Relaxed structures from a DFT study of Mo on S's site in free-standing monolayer MoS2 (2H) under 2% biaxial compression

They can include metastable forms and reference structures, such as a clean host or a free molecule. Learned potentials proposed many of the starting structures, and made any amorphous part.

A slab (Mo37S71, charge +1, net moment 5 μB), relaxed in r2SCAN+rVV10:
108
Lattice="18.6531 0 0 -9.3265 16.154 0 0 0 19" pbc="T T F"
S 0 1.794 7.514
S 3.13 1.804 7.611
S 15.526 1.807 7.61
S -1.575 4.497 7.61
S 1.573 4.499 7.609
S -7.771 15.234 7.614
S 7.772 15.234 7.61
S 6.224 1.803 7.699
S 9.326 1.801 7.716
S 12.429 1.804 7.696
S 4.675 4.493 7.695
S 7.776 4.491 7.721
S 10.876 4.491 7.72
S 13.977 4.494 7.692
S -3.121 7.181 7.696
S 0 7.194 7.674
S 3.12 7.18 7.698
S 6.223 7.18 7.721
S 9.326 7.179 7.73
S 12.428 7.181 7.72
S -4.67 9.868 7.717
S -1.559 9.874 7.703
S 1.559 9.874 7.703
S 4.669 9.868 7.716
S 7.774 9.866 7.722
S 10.879 9.866 7.722
S -6.223 12.554 7.7
S -3.11 12.559 7.705
S 0 12.564 7.706
S 3.109 12.559 7.703
S 6.222 12.554 7.698
S 9.327 12.55 7.696
S -4.65 15.248 7.677
S 4.651 15.249 7.674
S -1.551 15.259 7.704
S 1.55 15.259 7.703
Mo 0 0.051 9.119
Mo -1.51 2.666 9.12
Mo 1.511 2.667 9.115
Mo 3.082 0.015 9.206
Mo 15.573 0.016 9.204
Mo -0.002 5.352 9.203
Mo 6.21 0.005 9.27
Mo 9.327 0.002 9.286
Mo 12.444 0.005 9.267
Mo 4.641 2.691 9.256
Mo 7.766 2.693 9.293
Mo 10.887 2.693 9.292
Mo 14.011 2.692 9.253
Mo -3.099 5.366 9.253
Mo 3.097 5.366 9.254
Mo 6.214 5.382 9.293
Mo 9.326 5.384 9.305
Mo 12.438 5.382 9.291
Mo -1.556 8.066 9.268
Mo 1.555 8.066 9.268
Mo 4.661 8.07 9.293
Mo 7.771 8.077 9.305
Mo 10.881 8.077 9.305
Mo 13.991 8.07 9.292
Mo -3.111 10.767 9.286
Mo 0 10.765 9.281
Mo 3.111 10.768 9.285
Mo 6.222 10.774 9.293
Mo 9.326 10.773 9.294
Mo 12.431 10.774 9.294
Mo -7.783 13.48 9.258
Mo -4.673 13.465 9.271
Mo -1.558 13.463 9.281
Mo 1.558 13.463 9.28
Mo 4.673 13.466 9.268
Mo 7.782 13.481 9.255
S 2.992 1.79 10.781
S 12.469 1.794 10.848
S 15.657 1.791 10.779
S -1.496 4.39 10.779
S 1.492 4.389 10.778
S 4.639 4.474 10.847
S 14.013 4.473 10.845
S -0.001 7.133 10.818
S -3.092 7.15 10.849
S 3.091 7.151 10.849
S 6.233 12.593 10.85
S 9.325 12.591 10.848
S -4.702 15.279 10.821
S 4.703 15.28 10.818
S -7.826 15.36 10.783
S 7.826 15.358 10.779
S 6.186 1.794 10.851
S 9.328 1.793 10.867
S 7.764 4.482 10.876
S 10.889 4.482 10.875
S 6.209 7.174 10.876
S 9.326 7.179 10.884
S 12.443 7.174 10.875
S -4.662 9.871 10.868
S -1.553 9.858 10.854
S 1.553 9.858 10.854
S 4.662 9.872 10.867
S 7.771 9.881 10.876
S 10.881 9.88 10.877
S -6.234 12.592 10.852
S -3.119 12.571 10.856
S 0.001 12.563 10.856
S 3.119 12.572 10.854
S -1.565 15.261 10.856
S 1.567 15.261 10.854
Mo 0.038 1.789 11.486

A slab (Mo37S71, net moment 2 μB), relaxed in HSE06:
108
Lattice="18.5239 0 0 -9.262 16.0422 0 0 0 19" pbc="T T F"
S 0.004 1.783 7.702
S 3.124 1.774 7.815
S 15.384 1.766 7.791
S -1.55 4.501 7.809
S 1.559 4.495 7.807
S -7.69 15.127 7.82
S 7.686 15.114 7.796
S 6.186 1.787 7.907
S 9.261 1.787 7.927
S 12.334 1.791 7.902
S 4.65 4.464 7.892
S 7.73 4.461 7.932
S 10.808 4.463 7.938
S 13.889 4.467 7.909
S -3.099 7.129 7.927
S 3.099 7.141 7.899
S 6.187 7.135 7.929
S 9.271 7.133 7.948
S 12.35 7.133 7.948
S -0.003 7.164 7.882
S -4.637 9.8 7.949
S -1.555 9.808 7.927
S 1.541 9.811 7.913
S 4.635 9.801 7.921
S 7.727 9.799 7.934
S 10.811 9.8 7.947
S -6.18 12.469 7.928
S -3.091 12.468 7.93
S -0.01 12.474 7.922
S 3.074 12.466 7.906
S 6.174 12.459 7.897
S 9.271 12.465 7.907
S -4.609 15.135 7.891
S -1.542 15.148 7.919
S 1.526 15.148 7.909
S 4.59 15.127 7.861
Mo -0.019 0.039 9.297
Mo -1.52 2.645 9.28
Mo 1.513 2.664 9.309
Mo 3.08 0.013 9.407
Mo 4.614 2.676 9.446
Mo 13.91 2.667 9.445
Mo 0.012 5.34 9.396
Mo 3.083 5.336 9.44
Mo 7.721 13.382 9.442
Mo 6.17 16.035 9.376
Mo 6.169 0.004 9.475
Mo 9.259 0 9.489
Mo 12.347 -0.001 9.459
Mo 7.714 2.675 9.494
Mo 10.811 2.673 9.494
Mo -3.066 5.32 9.464
Mo 6.174 5.347 9.488
Mo 9.266 5.347 9.511
Mo 12.359 5.343 9.504
Mo -4.626 8.013 9.515
Mo -1.542 8.014 9.481
Mo 1.545 8.018 9.467
Mo 4.631 8.018 9.488
Mo 7.721 8.023 9.509
Mo 10.809 8.022 9.521
Mo -6.179 10.702 9.515
Mo -3.09 10.694 9.507
Mo -0.002 10.692 9.491
Mo 3.086 10.693 9.484
Mo 6.176 10.698 9.489
Mo 9.263 10.703 9.502
Mo -7.733 13.398 9.466
Mo -4.638 13.374 9.486
Mo -1.548 13.369 9.494
Mo 1.541 13.367 9.482
Mo 4.628 13.366 9.456
S 15.547 1.753 10.948
S 2.979 1.788 10.964
S 6.14 1.787 11.04
S 12.383 1.775 11.035
S -1.444 4.334 10.972
S 1.499 4.373 10.958
S 4.605 4.444 11.026
S 13.927 4.426 11.039
S 0.01 7.09 11.014
S 3.075 7.101 11.034
S 1.546 9.791 11.05
S 3.095 12.483 11.043
S 6.184 12.507 11.031
S 9.251 12.517 11.038
S -4.665 15.178 11.022
S 1.554 15.154 11.046
S 4.657 15.163 10.995
S 7.747 15.248 10.95
S -7.781 15.287 10.977
S 9.262 1.78 11.061
S 10.816 4.447 11.073
S 7.709 4.452 11.068
S -3.062 7.09 11.055
S 6.165 7.125 11.065
S 9.26 7.129 11.083
S 12.359 7.119 11.084
S -4.629 9.804 11.081
S -1.538 9.79 11.063
S 4.629 9.804 11.056
S 7.714 9.816 11.069
S 10.801 9.816 11.083
S -6.198 12.516 11.057
S -3.096 12.487 11.065
S 0.002 12.477 11.057
S -1.554 15.158 11.055
Mo -0.104 1.783 11.298

A slab (Mo37S71, net moment 4 μB), relaxed in HSE06:
108
Lattice="18.5239 0 0 -9.262 16.0422 0 0 0 19" pbc="T T F"
S 0.004 1.785 7.6
S 3.141 1.766 7.653
S 15.413 1.787 7.677
S -1.557 4.457 7.691
S 1.556 4.51 7.653
S 4.65 4.467 7.741
S -0.006 7.151 7.738
S -7.724 15.14 7.691
S -4.616 15.135 7.738
S 4.607 15.137 7.73
S 7.712 15.128 7.678
S 6.193 1.786 7.753
S 9.266 1.786 7.775
S 12.342 1.788 7.759
S 7.73 4.461 7.778
S 10.807 4.461 7.785
S 13.886 4.462 7.763
S -3.096 7.126 7.77
S 3.1 7.143 7.753
S 6.185 7.137 7.778
S 9.268 7.133 7.794
S 12.348 7.132 7.792
S -4.637 9.8 7.79
S -1.552 9.806 7.773
S 1.543 9.809 7.765
S 4.636 9.805 7.775
S 7.724 9.802 7.785
S 10.807 9.801 7.792
S -6.182 12.471 7.77
S -3.089 12.469 7.773
S -0.005 12.474 7.771
S 3.081 12.47 7.763
S 6.176 12.467 7.759
S 9.264 12.468 7.763
S -1.54 15.148 7.765
S 1.534 15.149 7.763
Mo 1.554 2.679 9.142
Mo 18.486 0.055 9.196
Mo 17.008 2.614 9.195
Mo 3.072 0.013 9.258
Mo 6.17 0.003 9.32
Mo 9.261 0 9.338
Mo 12.351 0 9.319
Mo 15.445 0.005 9.258
Mo 4.623 2.675 9.293
Mo 7.718 2.674 9.341
Mo 10.812 2.673 9.345
Mo 13.911 2.667 9.31
Mo -3.074 5.324 9.315
Mo 0.003 5.327 9.257
Mo 3.085 5.34 9.293
Mo 6.175 5.348 9.337
Mo -1.544 8.012 9.329
Mo 1.544 8.015 9.32
Mo 4.631 8.02 9.341
Mo -3.09 10.693 9.349
Mo -0.002 10.691 9.339
Mo 3.087 10.694 9.338
Mo 6.177 10.701 9.345
Mo -7.732 13.392 9.316
Mo -4.638 13.373 9.329
Mo -1.548 13.369 9.339
Mo 1.543 13.368 9.334
Mo 4.632 13.37 9.319
Mo 7.722 13.387 9.31
Mo 9.265 5.347 9.357
Mo 12.356 5.343 9.351
Mo -4.626 8.014 9.356
Mo 7.72 8.024 9.357
Mo 10.809 8.023 9.365
Mo -6.179 10.702 9.356
Mo 9.262 10.703 9.352
S 2.987 1.788 10.813
S 15.531 1.76 10.833
S -1.478 4.347 10.828
S 1.499 4.366 10.813
S 7.745 15.243 10.833
S -7.78 15.263 10.829
S 6.146 1.785 10.887
S 9.262 1.779 10.91
S 12.378 1.776 10.894
S 4.611 4.444 10.876
S 10.814 4.449 10.921
S 13.92 4.435 10.896
S 7.71 4.452 10.914
S -3.067 7.097 10.903
S 0.004 7.087 10.866
S 3.075 7.103 10.887
S 6.167 7.125 10.914
S 9.261 7.129 10.929
S 12.358 7.122 10.927
S -4.63 9.804 10.922
S -1.541 9.791 10.908
S 1.543 9.79 10.901
S 4.629 9.805 10.91
S 7.716 9.814 10.921
S 10.804 9.815 10.927
S -6.193 12.511 10.903
S -3.097 12.486 10.908
S 0 12.477 10.905
S 3.093 12.483 10.899
S 6.184 12.505 10.894
S 9.257 12.511 10.897
S -4.666 15.176 10.866
S -1.556 15.157 10.901
S 1.552 15.153 10.899
S 4.657 15.166 10.863
Mo 0.206 1.908 11.4

A slab (Mo37S71, charge -1, net moment 3 μB), relaxed in r2SCAN+rVV10:
108
Lattice="18.6531 0 0 -9.3265 16.154 0 0 0 19" pbc="T T F"
S 0 1.794 7.676
S 3.156 1.779 7.758
S 15.497 1.779 7.758
S -1.565 4.535 7.758
S 1.565 4.536 7.759
S 0 7.219 7.841
S -7.735 15.222 7.759
S -4.629 15.236 7.84
S 4.629 15.236 7.841
S 7.736 15.222 7.758
S 6.235 1.797 7.871
S 9.326 1.796 7.9
S 12.418 1.796 7.871
S 4.676 4.494 7.86
S 7.777 4.489 7.903
S 10.875 4.489 7.903
S 13.976 4.494 7.859
S -3.119 7.193 7.871
S 3.119 7.192 7.872
S 6.222 7.183 7.904
S 9.326 7.179 7.915
S 12.43 7.183 7.903
S -4.665 9.87 7.9
S -1.557 9.883 7.888
S 1.557 9.883 7.888
S 4.665 9.87 7.9
S 7.771 9.866 7.904
S 10.881 9.866 7.904
S -6.211 12.547 7.872
S 6.211 12.548 7.871
S 9.327 12.548 7.86
S -3.1 12.556 7.888
S 0 12.564 7.895
S 3.1 12.556 7.888
S -1.543 15.252 7.888
S 1.543 15.252 7.888
Mo 0.001 0.019 9.257
Mo -1.536 2.681 9.258
Mo 1.537 2.681 9.256
Mo 3.105 0.002 9.359
Mo 6.216 -0.001 9.444
Mo 12.437 -0.001 9.444
Mo 15.549 0.002 9.359
Mo 4.645 2.686 9.411
Mo 14.008 2.685 9.411
Mo -3.095 5.371 9.411
Mo 0 5.379 9.359
Mo 3.094 5.371 9.412
Mo -1.553 8.075 9.444
Mo 1.553 8.075 9.445
Mo -7.776 13.48 9.411
Mo -4.664 13.463 9.444
Mo 4.664 13.463 9.444
Mo 7.776 13.48 9.411
Mo 7.767 2.689 9.473
Mo 10.886 2.689 9.473
Mo 6.211 5.38 9.468
Mo 9.326 5.382 9.488
Mo 12.442 5.38 9.468
Mo -4.659 8.073 9.473
Mo 4.658 8.073 9.473
Mo 7.77 8.077 9.488
Mo 10.882 8.077 9.488
Mo -6.218 10.774 9.473
Mo -3.108 10.769 9.472
Mo 0 10.768 9.469
Mo 3.108 10.769 9.472
Mo 6.218 10.774 9.473
Mo 9.326 10.777 9.468
Mo -1.555 13.461 9.469
Mo 1.555 13.461 9.469
Mo 0 16.152 9.472
S 2.975 1.788 10.928
S 15.677 1.788 10.929
S -1.483 4.374 10.928
S 1.482 4.373 10.928
S -7.834 15.375 10.928
S 7.834 15.375 10.928
S 6.175 1.793 11.021
S 12.478 1.793 11.021
S 4.624 4.464 11.008
S 14.028 4.464 11.007
S -3.086 7.142 11.021
S 0 7.135 10.99
S 3.086 7.142 11.021
S -1.552 9.857 11.04
S 1.552 9.857 11.041
S -6.238 12.601 11.021
S -3.12 12.572 11.04
S 0 12.564 11.048
S 3.12 12.572 11.04
S 6.238 12.601 11.021
S 9.327 12.609 11.008
S -4.702 15.278 10.99
S -1.568 15.261 11.04
S 1.567 15.261 11.04
S 4.702 15.278 10.99
S 9.326 1.792 11.05
S 7.758 4.48 11.054
S 10.894 4.48 11.054
S 6.205 7.17 11.054
S 9.326 7.179 11.066
S 12.448 7.17 11.054
S -4.662 9.872 11.05
S 4.661 9.872 11.051
S 7.773 9.887 11.054
S 10.88 9.886 11.054
Mo 0.002 1.793 11.324

A slab (Mo37S71, charge -1, net moment 3 μB), relaxed in HSE06:
108
Lattice="18.5239 0 0 -9.262 16.0422 0 0 0 19" pbc="T T F"
S 0 1.782 7.67
S 3.131 1.768 7.737
S 15.394 1.768 7.737
S -1.553 4.5 7.737
S 1.554 4.501 7.737
S -7.684 15.12 7.737
S 7.685 15.12 7.737
S 6.189 1.785 7.836
S 12.335 1.785 7.836
S 4.643 4.463 7.827
S 13.881 4.463 7.827
S -3.096 7.141 7.835
S 3.097 7.141 7.836
S 0 7.164 7.809
S -1.546 9.814 7.848
S 1.546 9.814 7.848
S -6.169 12.463 7.836
S -3.079 12.47 7.848
S 3.08 12.47 7.848
S 6.17 12.464 7.836
S 9.262 12.464 7.827
S -4.601 15.134 7.809
S -1.534 15.148 7.848
S 1.534 15.148 7.848
S 4.601 15.134 7.809
S 9.262 1.784 7.86
S 7.723 4.458 7.863
S 10.801 4.458 7.863
S 6.179 7.133 7.863
S 9.262 7.13 7.873
S 12.345 7.133 7.863
S -4.633 9.802 7.86
S 4.633 9.802 7.86
S 7.718 9.799 7.863
S 10.806 9.799 7.863
S 0 12.477 7.854
Mo 0 0.014 9.236
Mo -1.531 2.666 9.237
Mo 1.531 2.666 9.236
Mo 3.085 0.002 9.326
Mo 15.44 0.002 9.326
Mo 0 5.344 9.326
Mo 6.174 -0.001 9.4
Mo 9.262 -0.001 9.423
Mo 12.35 -0.001 9.4
Mo 4.616 2.669 9.374
Mo 7.714 2.672 9.425
Mo 10.81 2.672 9.425
Mo 13.908 2.669 9.374
Mo -3.076 5.337 9.374
Mo 3.076 5.337 9.374
Mo 6.169 5.344 9.421
Mo 9.262 5.346 9.437
Mo 12.355 5.344 9.421
Mo -4.627 8.018 9.425
Mo -1.543 8.02 9.4
Mo 1.543 8.021 9.4
Mo 4.627 8.018 9.425
Mo 7.717 8.022 9.437
Mo 10.807 8.022 9.437
Mo -6.175 10.699 9.425
Mo -3.086 10.695 9.423
Mo 0 10.695 9.42
Mo 3.087 10.695 9.423
Mo 6.175 10.699 9.425
Mo 9.262 10.701 9.421
Mo -7.722 13.384 9.374
Mo -4.631 13.369 9.4
Mo -1.544 13.368 9.42
Mo 1.544 13.368 9.42
Mo 4.631 13.369 9.4
Mo 7.722 13.384 9.374
S 2.972 1.776 10.888
S 15.552 1.776 10.889
S -1.481 4.36 10.888
S 1.481 4.359 10.888
S 0 7.092 10.941
S -4.663 15.17 10.941
S 4.664 15.17 10.941
S -7.77 15.253 10.888
S 7.771 15.253 10.888
S 6.139 1.781 10.969
S 9.262 1.78 10.993
S 12.386 1.781 10.969
S 4.599 4.437 10.958
S 13.925 4.437 10.958
S 7.707 4.45 10.997
S 10.817 4.45 10.997
S -3.068 7.099 10.969
S 3.068 7.099 10.969
S 6.164 7.123 10.997
S 9.262 7.13 11.006
S 12.36 7.123 10.997
S -4.629 9.804 10.993
S -1.542 9.792 10.984
S 1.542 9.792 10.984
S 4.629 9.805 10.993
S 7.719 9.816 10.997
S 10.805 9.816 10.997
S -6.191 12.509 10.969
S -3.096 12.484 10.984
S 0 12.477 10.99
S 3.096 12.485 10.984
S 6.192 12.509 10.969
S 9.262 12.514 10.958
S -1.554 15.155 10.984
S 1.555 15.155 10.984
Mo 0.002 1.781 11.33

A slab (Mo37S71, charge -2, net moment 4 μB), relaxed in r2SCAN+rVV10:
108
Lattice="18.6531 0 0 -9.3265 16.154 0 0 0 19" pbc="T T F"
S -0.001 1.793 7.678
S 3.157 1.784 7.757
S 15.496 1.78 7.758
S -1.565 4.536 7.757
S 1.568 4.534 7.757
S -0.001 7.222 7.836
S -7.728 15.224 7.763
S -4.624 15.233 7.838
S 4.623 15.232 7.838
S 7.729 15.224 7.762
S 6.234 1.797 7.876
S 9.326 1.795 7.903
S 12.419 1.795 7.877
S 4.677 4.489 7.86
S 7.775 4.489 7.909
S 10.88 4.489 7.909
S 13.975 4.488 7.86
S -3.12 7.191 7.872
S 3.121 7.191 7.873
S 6.224 7.186 7.901
S 9.327 7.179 7.918
S 12.43 7.189 7.898
S -4.669 9.867 7.893
S -1.56 9.887 7.889
S 1.563 9.886 7.89
S 4.667 9.867 7.896
S 7.769 9.867 7.901
S 10.887 9.864 7.899
S -6.21 12.549 7.873
S 6.21 12.549 7.874
S 9.324 12.547 7.861
S -3.097 12.56 7.884
S 0.001 12.565 7.897
S 3.098 12.564 7.881
S -1.544 15.253 7.886
S 1.548 15.25 7.884
Mo -0.001 0.018 9.257
Mo -1.539 2.682 9.257
Mo 1.537 2.681 9.257
Mo 3.116 0.01 9.363
Mo 15.539 0.005 9.364
Mo 4.64 2.68 9.416
Mo 14.011 2.68 9.416
Mo -3.097 5.369 9.413
Mo 0.003 5.386 9.357
Mo 3.095 5.368 9.414
Mo -1.553 8.074 9.443
Mo 1.552 8.071 9.443
Mo -7.777 13.475 9.413
Mo -4.66 13.461 9.446
Mo 4.659 13.462 9.447
Mo 7.775 13.478 9.413
Mo 3.112 16.149 9.448
Mo -3.114 16.15 9.447
Mo 7.766 2.687 9.477
Mo 10.885 2.685 9.477
Mo 6.205 5.386 9.47
Mo 9.327 5.382 9.49
Mo 12.45 5.391 9.469
Mo -4.662 8.073 9.473
Mo 4.661 8.071 9.474
Mo 7.77 8.081 9.488
Mo 10.885 8.08 9.488
Mo -6.214 10.771 9.473
Mo -3.117 10.774 9.471
Mo 0.001 10.769 9.468
Mo 3.118 10.78 9.472
Mo 6.213 10.772 9.473
Mo 9.33 10.775 9.468
Mo -1.554 13.465 9.47
Mo 1.556 13.464 9.471
Mo 0.004 16.15 9.475
S 2.966 1.79 10.939
S 15.686 1.788 10.939
S -1.481 4.376 10.926
S 1.482 4.373 10.928
S -7.829 15.374 10.927
S 7.831 15.376 10.931
S 6.176 1.79 11.026
S 12.478 1.791 11.025
S 4.622 4.461 11.014
S 14.03 4.461 11.012
S -3.084 7.144 11.02
S -0.001 7.137 10.99
S 3.085 7.144 11.021
S -1.557 9.859 11.037
S 1.558 9.859 11.036
S -6.237 12.601 11.021
S -3.118 12.575 11.045
S 0 12.563 11.046
S 3.118 12.579 11.049
S 6.238 12.601 11.022
S 9.325 12.606 11.009
S -4.697 15.273 10.997
S -1.569 15.262 11.046
S 1.573 15.259 11.049
S 4.696 15.273 11.001
S 9.325 1.79 11.054
S 7.756 4.482 11.054
S 10.9 4.482 11.053
S 6.207 7.176 11.059
S 9.327 7.18 11.065
S 12.448 7.179 11.062
S -4.665 9.868 11.058
S 4.664 9.869 11.056
S 7.772 9.888 11.057
S 10.886 9.885 11.059
Mo -0.004 1.785 11.322

A slab (Mo37S71, charge -2), relaxed in r2SCAN+rVV10:
108
Lattice="18.6531 0 0 -9.3265 16.154 0 0 0 19" pbc="T T F"
S 0.002 1.787 7.703
S -7.658 15.217 7.72
S 7.66 15.218 7.721
S 3.161 1.822 7.809
S 15.495 1.821 7.81
S -4.586 15.216 7.844
S 4.588 15.215 7.844
S 6.245 1.807 7.905
S 9.328 1.798 7.938
S 12.41 1.807 7.905
S -1.553 4.49 7.877
S 1.555 4.49 7.878
S 4.678 4.515 7.923
S 13.977 4.514 7.922
S 0.001 7.177 7.945
S -6.199 12.544 7.91
S -3.087 12.537 7.935
S 0.002 12.538 7.948
S 3.09 12.537 7.936
S 6.202 12.545 7.912
S 9.328 12.573 7.894
S -1.534 15.24 7.924
S 1.537 15.24 7.924
S 7.778 4.506 7.957
S 10.877 4.506 7.957
S -3.109 7.175 7.96
S 3.112 7.175 7.961
S 6.222 7.198 7.974
S 9.328 7.201 7.981
S 12.433 7.198 7.973
S -4.658 9.862 7.967
S -1.551 9.854 7.966
S 1.554 9.854 7.967
S 4.66 9.862 7.968
S 7.772 9.888 7.966
S 10.883 9.888 7.965
Mo 9.328 16.089 9.152
Mo 3.168 0.018 9.366
Mo 15.487 0.018 9.367
Mo 1.534 2.604 9.356
Mo 17.122 2.605 9.356
Mo -7.744 13.522 9.434
Mo 7.747 13.523 9.434
Mo 4.667 2.695 9.457
Mo 7.774 2.693 9.513
Mo 10.881 2.693 9.513
Mo 13.989 2.695 9.457
Mo 0.001 5.346 9.476
Mo 3.097 5.349 9.501
Mo 15.558 5.349 9.5
Mo 6.217 5.391 9.532
Mo 9.328 5.394 9.544
Mo 12.439 5.391 9.531
Mo -4.656 8.072 9.549
Mo -1.55 8.056 9.537
Mo 1.552 8.056 9.537
Mo 4.659 8.072 9.55
Mo -6.211 10.789 9.532
Mo -3.103 10.762 9.538
Mo 0.001 10.755 9.541
Mo 3.105 10.762 9.538
Mo 6.213 10.789 9.533
Mo 9.328 10.813 9.519
Mo -4.652 13.459 9.478
Mo -1.548 13.452 9.515
Mo 1.55 13.452 9.516
Mo 4.654 13.459 9.479
Mo -3.102 16.149 9.473
Mo 0.001 16.149 9.508
Mo 3.104 16.149 9.474
Mo 7.772 8.099 9.554
Mo 10.883 8.099 9.553
S 3.022 1.769 10.983
S 15.635 1.77 10.983
S -1.501 4.338 11.019
S 1.503 4.338 11.019
S 9.328 12.677 11.034
S -4.681 15.275 11.025
S 4.683 15.275 11.027
S -7.797 15.501 10.969
S 7.8 15.501 10.971
S 6.19 1.787 11.059
S 9.328 1.789 11.088
S 12.466 1.788 11.059
S 4.646 4.453 11.078
S 7.766 4.478 11.106
S 10.89 4.478 11.106
S 14.01 4.453 11.078
S -3.093 7.13 11.105
S 0.001 7.117 11.092
S 3.096 7.13 11.106
S 6.215 7.179 11.123
S 9.328 7.193 11.127
S 12.44 7.179 11.123
S -4.663 9.882 11.119
S -1.553 9.855 11.116
S 1.555 9.855 11.117
S 4.665 9.881 11.12
S 7.78 9.922 11.112
S 10.876 9.922 11.112
S -6.237 12.634 11.069
S -3.118 12.578 11.09
S 0.001 12.563 11.105
S 3.121 12.578 11.091
S 6.24 12.635 11.07
S -1.565 15.261 11.077
S 1.567 15.261 11.077
Mo 0.002 1.136 11.297

A slab (Mo37S71, charge -2, net moment 2 μB), relaxed in r2SCAN+rVV10:
108
Lattice="18.6531 0 0 -9.3265 16.154 0 0 0 19" pbc="T T F"
S 0 1.796 7.68
S 3.159 1.785 7.755
S 15.496 1.78 7.76
S -1.564 4.538 7.761
S 1.57 4.536 7.757
S -0.002 7.222 7.843
S -7.73 15.224 7.764
S -4.625 15.233 7.841
S 4.622 15.231 7.838
S 7.733 15.225 7.763
S 6.237 1.797 7.878
S 9.326 1.795 7.906
S 12.418 1.797 7.878
S 4.674 4.492 7.859
S 7.777 4.492 7.911
S 10.879 4.49 7.911
S 13.975 4.494 7.865
S -3.119 7.193 7.878
S 3.12 7.194 7.878
S 6.225 7.185 7.908
S 9.327 7.18 7.923
S 12.43 7.192 7.901
S -4.671 9.866 7.898
S -1.558 9.887 7.894
S 1.562 9.885 7.894
S 4.666 9.869 7.904
S 7.771 9.868 7.908
S 10.889 9.862 7.902
S -6.21 12.548 7.879
S 6.211 12.547 7.878
S 9.325 12.546 7.868
S -3.096 12.557 7.891
S 0.001 12.564 7.902
S 3.099 12.566 7.883
S 1.551 15.248 7.884
S -1.543 15.254 7.89
Mo 0.001 0.021 9.259
Mo -1.537 2.683 9.26
Mo 1.54 2.684 9.257
Mo 3.113 0.009 9.362
Mo 6.213 -0.001 9.449
Mo 15.54 0.001 9.365
Mo 4.642 2.685 9.416
Mo 14.01 2.682 9.416
Mo -3.096 5.371 9.417
Mo 0.005 5.381 9.362
Mo 3.095 5.37 9.417
Mo -1.555 8.078 9.45
Mo 1.552 8.072 9.45
Mo -7.776 13.479 9.417
Mo -4.661 13.461 9.45
Mo 4.66 13.463 9.45
Mo 7.773 13.483 9.416
Mo 3.112 16.15 9.45
Mo 7.766 2.691 9.479
Mo 10.885 2.686 9.479
Mo 6.205 5.381 9.474
Mo 9.329 5.383 9.494
Mo 12.446 5.393 9.474
Mo -4.662 8.074 9.479
Mo 4.66 8.071 9.479
Mo 7.772 8.082 9.494
Mo 10.885 8.08 9.494
Mo -6.217 10.772 9.479
Mo -3.116 10.769 9.477
Mo 0.003 10.77 9.475
Mo 3.114 10.783 9.478
Mo 6.214 10.774 9.479
Mo 9.334 10.772 9.474
Mo -1.552 13.466 9.475
Mo 1.558 13.464 9.475
Mo 0.009 16.147 9.478
S 2.974 1.792 10.936
S 15.681 1.787 10.936
S -1.48 4.374 10.933
S 1.485 4.372 10.934
S -7.831 15.381 10.931
S 7.834 15.382 10.933
S 6.176 1.792 11.026
S 12.479 1.793 11.026
S 4.62 4.461 11.018
S 14.029 4.462 11.014
S -3.085 7.143 11.026
S -0.002 7.136 10.996
S 3.086 7.144 11.026
S -1.554 9.861 11.045
S 1.557 9.859 11.045
S -6.237 12.603 11.025
S -3.117 12.574 11.048
S 6.238 12.602 11.026
S 9.325 12.608 11.012
S -4.699 15.275 10.997
S -1.568 15.264 11.048
S 4.695 15.273 11.003
S 9.326 1.79 11.057
S 7.758 4.482 11.06
S 10.899 4.481 11.06
S 6.207 7.173 11.062
S 9.327 7.179 11.072
S 12.448 7.181 11.07
S -4.668 9.868 11.065
S 4.662 9.871 11.059
S 7.773 9.89 11.063
S 10.888 9.884 11.069
S 0.001 12.564 11.052
S 3.12 12.583 11.055
S 1.576 15.258 11.055
Mo 0.001 1.796 11.32
